Relaxed surfaces of Hf3AlO (Cmcm)

Miller indices refer to the conventional cell with roughly a = 3.3 Å, b = 11.4 Å, c = 8.9 Å. A slab's termination, or an adsorbate's site, needn't be the most stable one. Unless it was free, the lattice is the bulk crystal's, which may come from another functional.

A (130) slab (8 Al, 24 Hf and 8 O atoms), relaxed in RPBE:
40
Lattice="7.6311 0 0 0 8.9259 0 0 0 23.6779" pbc="T T F"
Al 2.261 6.694 7.402
Hf 0.008 4.893 7.938
Hf 0.008 8.496 7.938
O 5.424 0.028 7.976
O 5.424 4.435 7.976
Hf 5.051 6.694 7.954
Al 1.001 2.231 8.204
Hf 3.225 0.404 8.381
Hf 3.225 4.059 8.381
Hf 5.787 2.231 8.503
Al 0.055 6.694 10.053
Hf 2.916 6.694 10.252
Hf 5.553 4.846 10.392
Hf 5.553 8.543 10.392
O 3.244 0.025 10.61
O 3.244 4.438 10.61
Hf 0.97 0.459 10.706
Hf 0.97 4.004 10.706
Hf 3.68 2.231 10.91
Al 6.46 2.231 11.197
Al 5.555 6.694 12.481
Hf 0.704 6.694 12.768
Hf 3.414 4.922 12.972
Hf 3.414 8.467 12.972
O 1.14 4.488 13.068
O 1.14 8.901 13.068
Hf 6.463 0.383 13.285
Hf 6.463 4.08 13.285
Hf 1.468 2.231 13.426
Al 4.33 2.231 13.625
Hf 6.228 6.694 15.175
Hf 1.159 4.867 15.297
Hf 1.159 8.522 15.297
Al 3.383 6.694 15.474
Hf 4.376 0.43 15.74
Hf 6.965 2.231 15.724
Hf 4.376 4.033 15.74
O 6.591 4.491 15.702
O 6.591 8.898 15.702
Al 2.123 2.231 16.276

A (130) slab with H added as an adsorbate (8 Al, 1 H, 24 Hf and 8 O atoms), relaxed in RPBE with the first 20 atoms held:
41
Lattice="7.6311 0 0 0 8.9259 0 0 0 23.6779" pbc="T T F"
Al 2.261 6.694 6.152
O 5.424 0.028 6.726
O 5.424 4.435 6.726
Hf 0.008 4.893 6.688
Hf 5.051 6.694 6.704
Hf 0.008 8.496 6.688
Al 1.001 2.231 6.954
Hf 3.225 0.404 7.131
Hf 3.225 4.059 7.131
Hf 5.787 2.231 7.253
Al 0.055 6.694 8.803
Hf 2.916 6.694 9.002
Hf 5.553 4.846 9.142
Hf 5.553 8.543 9.142
O 3.244 0.025 9.36
O 3.244 4.438 9.36
Hf 0.97 0.459 9.456
Hf 0.97 4.004 9.456
Hf 3.68 2.231 9.66
Al 6.46 2.231 9.947
Al 5.566 6.695 11.232
Hf 0.713 6.695 11.513
Hf 3.425 4.92 11.722
Hf 3.425 8.469 11.722
O 1.139 4.488 11.822
O 1.139 8.901 11.823
Hf 6.461 0.388 12.041
Hf 6.461 4.075 12.041
Hf 1.478 2.232 12.149
Al 4.325 2.232 12.356
Hf 6.222 6.695 13.931
Hf 1.179 4.857 14.047
Hf 1.179 8.532 14.047
Al 3.39 6.695 14.25
O 6.62 4.514 14.44
O 6.62 8.876 14.44
Hf 4.387 0.454 14.497
Hf 6.984 2.232 14.483
Hf 4.387 4.009 14.497
Al 2.11 2.232 14.998
H 5.18 2.232 15.452

A (130) slab with H added as an adsorbate (8 Al, 1 H, 24 Hf and 8 O atoms), relaxed in RPBE with the first 20 atoms held:
41
Lattice="7.6311 0 0 0 8.9259 0 0 0 23.6779" pbc="T T F"
Al 2.261 6.694 6.152
O 5.424 0.028 6.726
O 5.424 4.435 6.726
Hf 0.008 4.893 6.688
Hf 5.051 6.694 6.704
Hf 0.008 8.496 6.688
Al 1.001 2.231 6.954
Hf 3.225 0.404 7.131
Hf 3.225 4.059 7.131
Hf 5.787 2.231 7.253
Al 0.055 6.694 8.803
Hf 2.916 6.694 9.002
Hf 5.553 4.846 9.142
Hf 5.553 8.543 9.142
O 3.244 0.025 9.36
O 3.244 4.438 9.36
Hf 0.97 0.459 9.456
Hf 0.97 4.004 9.456
Hf 3.68 2.231 9.66
Al 6.46 2.231 9.947
Al 5.548 6.694 11.25
Hf 0.7 6.694 11.51
Hf 3.405 4.904 11.703
Hf 3.405 8.485 11.703
O 1.138 4.494 11.839
O 1.138 8.894 11.839
Hf 6.461 0.381 12.036
Hf 6.461 4.081 12.036
Hf 1.465 2.231 12.163
Al 4.315 2.231 12.366
Hf 6.253 6.694 13.966
Hf 1.164 4.926 14.073
Hf 1.164 8.463 14.073
Al 3.426 6.694 14.178
O 6.559 0.046 14.443
O 6.559 4.417 14.443
Hf 4.367 0.435 14.483
Hf 6.987 2.231 14.486
Hf 4.367 4.028 14.483
Al 2.131 2.231 14.997
H 0.415 6.694 15.022
